Relaxed surfaces of VCoNi2 (Cmcm)

Miller indices refer to the conventional cell with roughly a = 4.9 Å, b = 8.7 Å, c = 4.1 Å. A slab's termination, or an adsorbate's site, needn't be the most stable one. Unless it was free, the lattice is the bulk crystal's, which may come from another functional.

A (001) slab (12 Co, 24 Ni and 12 V atoms), relaxed in r2SCAN:
48
Lattice="4.9331 0 0 0 8.7183 0 0 0 24.69" pbc="T T F"
Co 0 1.478 7.301
Ni 1.224 3.647 7.315
Ni 3.709 3.647 7.315
Co 2.467 5.837 7.301
Ni 1.242 8.006 7.315
Ni 3.691 8.006 7.315
V 2.467 1.495 7.375
V 0 5.855 7.375
Ni 1.221 0.702 9.324
Ni 3.712 0.702 9.324
V 0 2.869 9.252
Co 2.467 2.917 9.323
Ni 1.246 5.061 9.324
Ni 3.687 5.061 9.324
V 2.467 7.228 9.252
Co 0 7.277 9.323
Co 0 1.438 11.334
V 2.467 1.501 11.331
Ni 1.243 3.654 11.335
Ni 3.691 3.654 11.335
Co 2.467 5.797 11.334
V 0 5.86 11.331
Ni 1.224 8.013 11.335
Ni 3.709 8.013 11.335
Ni 1.224 0.705 13.355
Ni 3.709 0.705 13.355
V 0 2.858 13.359
Co 2.467 2.921 13.356
Ni 1.243 5.065 13.355
Ni 3.691 5.065 13.355
V 2.467 7.218 13.359
Co 0 7.28 13.356
Co 0 1.442 15.367
V 2.467 1.491 15.439
Ni 1.246 3.657 15.366
Ni 3.687 3.657 15.366
V 0 5.85 15.439
Co 2.467 5.801 15.367
Ni 1.221 8.016 15.366
Ni 3.712 8.016 15.366
V 0 2.864 17.315
V 2.467 7.223 17.315
Ni 1.242 0.713 17.375
Ni 3.691 0.713 17.375
Co 2.467 2.881 17.389
Ni 1.224 5.072 17.375
Ni 3.709 5.072 17.375
Co 0 7.24 17.389

A (010) slab (8 Co, 16 Ni and 8 V atoms, net moment 2.1 μB), relaxed in r2SCAN:
32
Lattice="4.052 0 0 0 4.9331 0 0 0 30.5911" pbc="T T F"
Ni 1.013 1.226 7.354
Ni 1.013 3.707 7.354
Co 3.039 0 7.956
V 3.039 2.467 8.064
V 1.013 0 9.391
Co 1.013 2.467 9.52
Ni 3.039 1.243 10.232
Ni 3.039 3.69 10.232
Ni 1.013 1.245 11.648
Ni 1.013 3.689 11.648
V 3.039 0 12.43
Co 3.039 2.467 12.377
V 1.013 2.467 13.793
Co 1.013 0 13.855
Ni 3.039 1.221 14.593
Ni 3.039 3.712 14.593
Ni 1.013 1.221 15.998
Ni 1.013 3.712 15.998
Co 3.039 0 16.736
V 3.039 2.467 16.798
V 1.013 0 18.161
Co 1.013 2.467 18.214
Ni 3.039 1.245 18.943
Ni 3.039 3.689 18.943
Ni 1.013 1.243 20.36
Ni 1.013 3.69 20.36
Co 3.039 2.467 21.071
V 3.039 0 21.2
V 1.013 2.467 22.527
Co 1.013 0 22.635
Ni 3.039 1.226 23.238
Ni 3.039 3.707 23.238

A (110) slab (12 Co, 24 Ni and 12 V atoms), relaxed in r2SCAN:
48
Lattice="4.052 0 0 0 10.0173 0 0 0 26.0177" pbc="T T F"
Ni 3.039 1.176 7.318
Co 3.039 3.715 7.316
Ni 3.039 6.185 7.318
Co 3.039 8.724 7.316
Ni 1.013 4.9 7.919
Ni 1.013 9.909 7.919
V 1.013 2.394 8.033
V 1.013 7.403 8.033
V 3.039 4.943 9.345
V 3.039 9.951 9.345
Ni 3.039 2.442 9.488
Ni 3.039 7.451 9.488
Ni 1.013 1.194 10.147
Co 1.013 3.685 10.141
Ni 1.013 6.203 10.147
Co 1.013 8.694 10.141
Co 3.039 1.164 11.577
Ni 3.039 3.649 11.577
Co 3.039 6.173 11.577
Ni 3.039 8.657 11.577
Ni 1.013 2.416 12.262
V 1.013 4.938 12.302
Ni 1.013 7.424 12.262
V 1.013 9.947 12.302
V 3.039 2.35 13.715
V 3.039 7.358 13.715
Ni 3.039 4.873 13.756
Ni 3.039 9.881 13.756
Co 1.013 1.116 14.441
Ni 1.013 3.64 14.441
Co 1.013 6.124 14.441
Ni 1.013 8.648 14.441
Ni 3.039 1.085 15.871
Co 3.039 3.603 15.876
Ni 3.039 6.094 15.871
Co 3.039 8.611 15.876
Ni 1.013 4.846 16.53
Ni 1.013 9.854 16.53
V 1.013 2.345 16.672
V 1.013 7.354 16.672
V 3.039 4.894 17.985
V 3.039 9.903 17.985
Ni 3.039 2.388 18.099
Ni 3.039 7.397 18.099
Ni 1.013 1.103 18.699
Co 1.013 3.573 18.702
Ni 1.013 6.112 18.699
Co 1.013 8.582 18.702

A (041) slab (24 Co, 48 Ni and 24 V atoms), relaxed in r2SCAN:
96
Lattice="4.9331 0 0 0 18.4041 0 0 0 24.4925" pbc="T T F"
Co 2.467 0.124 7.303
Ni 1.222 4.647 7.342
Ni 3.711 4.647 7.342
Co 0 9.326 7.303
Ni 1.244 13.849 7.342
Ni 3.689 13.849 7.342
V 0 0.03 7.437
V 2.467 9.232 7.437
V 2.467 2.527 7.634
Ni 1.217 7.131 7.582
Ni 3.716 7.131 7.582
V 0 11.729 7.634
Ni 1.249 16.333 7.582
Ni 3.684 16.333 7.582
Co 0 2.524 7.664
Co 2.467 11.726 7.664
V 2.467 5.724 9.149
V 0 14.926 9.149
Co 0 5.677 9.195
Co 2.467 14.879 9.195
Ni 1.224 1.131 9.251
Ni 3.709 1.131 9.251
Ni 1.242 10.333 9.251
Ni 3.691 10.333 9.251
V 0 8.132 9.386
V 2.467 17.334 9.386
Ni 1.223 3.568 9.533
Ni 3.711 3.568 9.533
Co 2.467 8.204 9.546
Ni 1.244 12.77 9.533
Ni 3.689 12.77 9.533
Co 0 17.406 9.546
Co 0 2.138 11.127
Ni 1.244 6.747 11.133
Ni 3.689 6.747 11.133
Co 2.467 11.34 11.127
Ni 1.223 15.949 11.133
Ni 3.711 15.949 11.133
V 2.467 2.171 11.191
V 0 11.373 11.191
V 0 4.61 11.442
Ni 1.245 9.196 11.425
Ni 3.688 9.196 11.425
V 2.467 13.812 11.442
Ni 1.221 18.398 11.425
Ni 3.712 18.398 11.425
Co 2.467 4.631 11.461
Co 0 13.833 11.461
Co 2.467 7.759 13.031
Co 0 16.961 13.031
Ni 1.245 3.194 13.067
Ni 3.688 3.194 13.067
V 0 7.78 13.051
Ni 1.221 12.396 13.067
Ni 3.712 12.396 13.067
V 2.467 16.982 13.051
V 0 1.017 13.302
V 2.467 10.219 13.302
Co 2.467 1.05 13.365
Ni 1.244 5.643 13.36
Ni 3.689 5.643 13.36
Co 0 10.252 13.365
Ni 1.223 14.845 13.36
Ni 3.711 14.845 13.36
Co 2.467 4.186 14.947
Co 0 13.388 14.947
Ni 1.223 8.822 14.96
Ni 3.711 8.822 14.96
Ni 1.244 18.024 14.96
Ni 3.689 18.024 14.96
V 0 4.258 15.106
V 2.467 13.46 15.106
Ni 1.242 2.057 15.242
Ni 3.691 2.057 15.242
Ni 1.224 11.259 15.242
Ni 3.709 11.259 15.242
Co 0 6.713 15.297
V 2.467 6.666 15.343
V 0 15.868 15.343
Co 2.467 15.915 15.297
Co 2.467 0.664 16.829
Co 0 9.866 16.829
V 0 0.661 16.859
Ni 1.217 5.259 16.91
Ni 3.716 5.259 16.91
V 2.467 9.863 16.859
Ni 1.249 14.461 16.91
Ni 3.684 14.461 16.91
V 2.467 3.158 17.055
V 0 12.36 17.055
Co 0 3.064 17.189
Ni 1.222 7.743 17.15
Ni 3.711 7.743 17.15
Co 2.467 12.266 17.189
Ni 1.244 16.945 17.15
Ni 3.689 16.945 17.15
